Relaxed structures: SiSe2

In SiSe2, one Si atom in 8 (site 1 of 2) was replaced by Cr or Bi. All runs used one cell of 24 atoms, in which the atoms and the lattice relaxed.

SiSe2 (P21/c), relaxed in rev-vdW-DF2 (VASP):
{"group": "P2_1/c", "cell": {"a": 6.246, "b": 17.038, "c": 6.169, "beta": 99.65}, "sites": [["Se", "4e", 0.0008, 0.1819, 0.2457], ["Se", "4e", 0.0091, 0.0497, 0.75], ["Se", "4e", 0.4935, 0.0777, 0.2466], ["Se", "4e", 0.4978, 0.1894, 0.7383], ["Si", "4e", 0.1249, 0.0647, 0.1233], ["Si", "4e", 0.3692, 0.1955, 0.3649]]}

SiSe2 (P21/c), relaxed in vdW-DF3-opt2 (Quantum ESPRESSO):
{"group": "P2_1/c", "cell": {"a": 6.246, "b": 17.022, "c": 6.16, "beta": 99.71}, "sites": [["Se", "4e", 0.0013, 0.1815, 0.2449], ["Se", "4e", 0.0089, 0.0494, 0.751], ["Se", "4e", 0.4914, 0.0779, 0.2462], ["Se", "4e", 0.4963, 0.1901, 0.7365], ["Si", "4e", 0.1245, 0.0646, 0.1231], ["Si", "4e", 0.3682, 0.1954, 0.3639]]}

SiSe2 (P21/c), relaxed in LDA (SIESTA):
{"group": "P2_1/c", "cell": {"a": 6.052, "b": 16.897, "c": 6.059, "beta": 99.7}, "sites": [["Se", "4e", 0.0052, 0.1825, 0.7489], ["Se", "4e", 0.0108, 0.551, 0.247], ["Se", "4e", 0.4952, 0.0778, 0.7402], ["Se", "4e", 0.4963, 0.1873, 0.2411], ["Si", "4e", 0.1265, 0.5649, 0.6274], ["Si", "4e", 0.3733, 0.6957, 0.8805]]}

Cr substituting for Si (site 1 of 2) in SiSe2 (P21/c), 1 in 8, spin-polarized, relaxed in r2SCAN+D3(BJ) (VASP):
24
Lattice="-1.1566 -0.0038 6.0979 6.3524 0.0096 -0.1455 0.0257 16.7423 -0.0053" pbc="T T T"
Cr 0.653 1.078 0.742
Si 3.854 11.665 0.737
Se 2.943 5.123 1.346
Se 2.979 9.676 1.442
Se 6.013 11.442 1.436
Se 6.011 15.893 1.372
Se 2.858 1.249 1.455
Se -0.234 3.083 1.52
Se -0.239 7.54 1.546
Se 2.87 13.562 1.532
Si 1.95 3.226 2.149
Si 5.133 9.462 2.166
Si 0.082 7.278 3.789
Si 3.283 13.507 3.782
Se 2.356 3.174 4.403
Se 5.45 9.197 4.409
Se 5.452 13.74 4.448
Se -0.799 5.309 4.545
Se 2.244 7.059 4.485
Se 2.399 15.483 4.509
Se -0.859 0.858 4.558
Se 2.322 11.598 4.579
Si 1.373 5.072 5.197
Si 4.564 15.706 5.219

Cr substituting for Si (site 1 of 2) in SiSe2 (P21/c), 1 in 8, spin-polarized, relaxed in rev-vdW-DF2 (VASP):
24
Lattice="-1.1513 -0.0098 6.1144 6.3106 0.006 -0.1483 0.0158 16.6844 -0.0238" pbc="T T T"
Si 3.789 11.638 0.669
Cr 0.669 1.077 0.751
Se 2.954 5.138 1.408
Se 2.897 9.636 1.405
Se 5.969 11.427 1.397
Se 5.963 15.841 1.38
Se 2.88 1.209 1.467
Se -0.248 3.064 1.55
Se -0.244 7.485 1.529
Se 2.808 13.573 1.451
Si 5.074 9.429 2.149
Si 1.96 3.201 2.195
Si 3.225 13.455 3.723
Si 0.086 7.238 3.801
Se 5.399 9.179 4.421
Se 5.418 13.674 4.415
Se 2.378 3.095 4.471
Se 2.274 7.028 4.51
Se 2.268 11.506 4.503
Se 2.324 15.443 4.488
Se -0.836 0.894 4.574
Se -0.808 5.253 4.584
Si 4.516 15.657 5.215
Si 1.388 5.027 5.254

Cr substituting for Si (site 1 of 2) in SiSe2 (P21/c), 1 in 8, spin-polarized, relaxed in HSE06+D3(BJ) (VASP):
24
Lattice="-1.1526 -0.0011 6.0162 6.218 0.007 -0.1649 0.0192 16.254 0.0005" pbc="T T T"
Si 3.705 11.33 0.633
Cr 0.666 1.048 0.749
Se 5.855 11.146 1.332
Se 5.862 15.382 1.34
Se 2.945 5.034 1.42
Se 2.844 9.366 1.384
Se 2.728 13.224 1.404
Se 2.861 1.187 1.47
Se -0.234 7.283 1.525
Se -0.211 3.035 1.557
Si 4.99 9.189 2.102
Si 1.96 3.142 2.2
Si 3.137 13.105 3.636
Si 0.085 7.065 3.76
Se 5.307 8.971 4.338
Se 5.297 13.298 4.306
Se 2.353 3.024 4.436
Se 2.239 6.88 4.449
Se 2.182 11.2 4.411
Se 2.268 15.057 4.409
Se -0.84 0.872 4.487
Se -0.783 5.12 4.555
Si 4.423 15.241 5.112
Si 1.379 4.919 5.207

Cr substituting for Si (site 1 of 2) in SiSe2 (P21/c), 1 in 8, spin-polarized, relaxed in LDA (SIESTA):
24
Lattice="-1.1216 -0.0126 6.0043 6.1081 0.0156 -0.1531 0.0405 16.5166 -0.0267" pbc="T T T"
Si 3.672 11.546 0.563
Cr 0.69 1.069 0.727
Se 2.755 9.559 1.299
Se 5.833 11.336 1.336
Se 2.713 13.498 1.302
Se 5.8 15.701 1.356
Se 2.862 1.173 1.517
Se 2.876 5.111 1.503
Se -0.213 7.386 1.483
Se -0.275 3.001 1.552
Si 4.913 9.349 2.08
Si 1.916 3.152 2.244
Si 3.119 13.334 3.56
Si 0.089 7.155 3.758
Se 2.193 11.365 4.302
Se 5.297 13.545 4.283
Se 2.195 15.303 4.338
Se 5.208 9.114 4.355
Se -0.81 0.918 4.454
Se 2.324 3.014 4.51
Se -0.826 5.179 4.534
Se 2.259 6.949 4.505
Si 4.378 15.517 5.082
Si 1.353 4.961 5.25

Bi substituting for Si (site 1 of 2) in SiSe2 (P21/c), 1 in 8, relaxed in r2SCAN+D3(BJ) (VASP):
24
Lattice="-0.9474 0.1235 6.1217 6.3801 0.1247 0.0691 0.3334 16.9412 0.3885" pbc="T T T"
Bi 1.194 1.059 0.347
Si 4.017 11.862 1.2
Se 6.301 16.077 1.566
Se 0.208 3.196 1.686
Se 3.208 5.33 1.707
Se 6.202 11.71 1.832
Se 0.024 7.696 1.86
Se 3.467 1.464 2.007
Se 3.219 9.861 1.96
Se 2.982 13.74 1.975
Si 2.311 3.381 2.523
Si 5.394 9.733 2.649
Se 5.284 1.032 4.084
Si 0.377 7.51 4.105
Si 3.506 13.76 4.199
Se 5.694 14.071 4.715
Se 2.592 3.413 4.82
Se 2.543 7.325 4.816
Se 5.765 9.557 4.893
Se 2.635 15.751 4.937
Se -0.487 5.571 4.953
Se 2.604 11.868 5.085
Si 4.846 16.064 5.488
Si 1.686 5.367 5.615

Bi substituting for Si (site 1 of 2) in SiSe2 (P21/c), 1 in 8, relaxed in rev-vdW-DF2 (VASP):
24
Lattice="-0.8871 0.1258 6.1336 6.3187 0.1215 0.1227 0.3241 16.9733 0.3969" pbc="T T T"
Bi 1.177 1.08 0.38
Si 3.97 11.884 1.198
Se 6.196 16.086 1.654
Se 0.186 3.242 1.753
Se 3.197 5.399 1.792
Se 0.045 7.682 1.85
Se 6.176 11.738 1.859
Se 3.502 1.485 2.019
Se 3.153 9.868 1.984
Se 2.954 13.81 1.958
Si 2.322 3.404 2.59
Si 5.349 9.745 2.697
Se 5.309 1.035 4.126
Si 0.412 7.513 4.122
Si 3.487 13.776 4.205
Se 5.693 14.072 4.773
Se 2.641 3.379 4.914
Se 2.599 7.341 4.862
Se 2.599 15.791 4.946
Se -0.464 5.555 4.992
Se 5.731 9.584 4.968
Se 2.596 11.841 5.076
Si 4.829 16.088 5.552
Si 1.728 5.369 5.692

Bi substituting for Si (site 1 of 2) in SiSe2 (P21/c), 1 in 8, relaxed in vdW-DF3-opt2 (Quantum ESPRESSO):
24
Lattice="-0.9091 0.1258 6.1227 6.3261 0.1233 0.1007 0.3284 16.9593 0.3957" pbc="T T T"
Bi 1.187 1.07 0.374
Si 3.972 11.876 1.182
Se 6.215 16.082 1.619
Se 0.201 3.225 1.733
Se 3.196 5.38 1.779
Se 6.168 11.726 1.841
Se 0.036 7.684 1.853
Se 2.952 13.787 1.943
Se 3.495 1.484 2.018
Se 3.162 9.866 1.962
Si 2.321 3.397 2.58
Si 5.348 9.739 2.672
Se 5.29 1.038 4.105
Si 0.399 7.508 4.115
Si 3.478 13.771 4.183
Se 5.676 14.073 4.741
Se 2.623 3.387 4.895
Se 2.577 7.331 4.85
Se 5.727 9.572 4.933
Se 2.598 15.778 4.924
Se -0.47 5.556 4.979
Se 2.586 11.849 5.056
Si 4.819 16.081 5.519
Si 1.712 5.365 5.676

Bi substituting for Si (site 1 of 2) in SiSe2 (P21/c), 1 in 8, relaxed in HSE06+D3(BJ) (VASP):
24
Lattice="-0.9225 0.1183 6.0392 6.2375 0.108 0.0723 0.2915 16.451 0.3737" pbc="T T T"
Bi 1.217 1.011 0.354
Si 3.865 11.511 1.1
Se 6.103 15.574 1.556
Se 0.218 3.118 1.693
Se 6.038 11.393 1.737
Se 3.185 5.219 1.775
Se 0.022 7.429 1.821
Se 3.077 9.532 1.893
Se 2.843 13.389 1.855
Se 3.445 1.372 2.028
Si 2.294 3.276 2.566
Si 5.239 9.44 2.587
Se 5.183 1.052 4.039
Si 0.37 7.287 4.057
Si 3.36 13.347 4.063
Se 5.534 13.633 4.599
Se 2.575 3.262 4.849
Se 2.518 7.141 4.791
Se 5.604 9.306 4.823
Se 2.49 15.314 4.83
Se -0.486 5.369 4.929
Se 2.466 11.457 4.923
Si 4.686 15.597 5.404
Si 1.669 5.206 5.622

Bi substituting for Si (site 1 of 2) in SiSe2 (P21/c), 1 in 8, relaxed in LDA (SIESTA):
24
Lattice="-0.7603 0.1233 6.0397 6.1235 0.1128 0.2237 0.3006 16.7909 0.3907" pbc="T T T"
Bi 1.157 1.069 0.401
Si 3.848 11.748 1.206
Se 0.156 3.239 1.757
Se 3.122 5.398 1.85
Se 0.079 7.573 1.799
Se 5.984 15.862 1.77
Se 6.045 11.613 1.885
Se 2.879 13.695 1.943
Se 3.457 1.473 2.029
Se 3.019 9.749 2.015
Si 2.283 3.384 2.612
Si 5.207 9.636 2.74
Si 0.457 7.434 4.066
Se 5.258 1.009 4.159
Si 3.432 13.608 4.173
Se 2.634 7.277 4.825
Se 5.627 13.876 4.784
Se 2.649 3.323 4.918
Se -0.425 5.487 4.948
Se 2.546 15.618 4.919
Se 5.594 9.5 5.007
Se 2.566 11.66 5.014
Si 4.763 15.884 5.574
Si 1.755 5.319 5.679
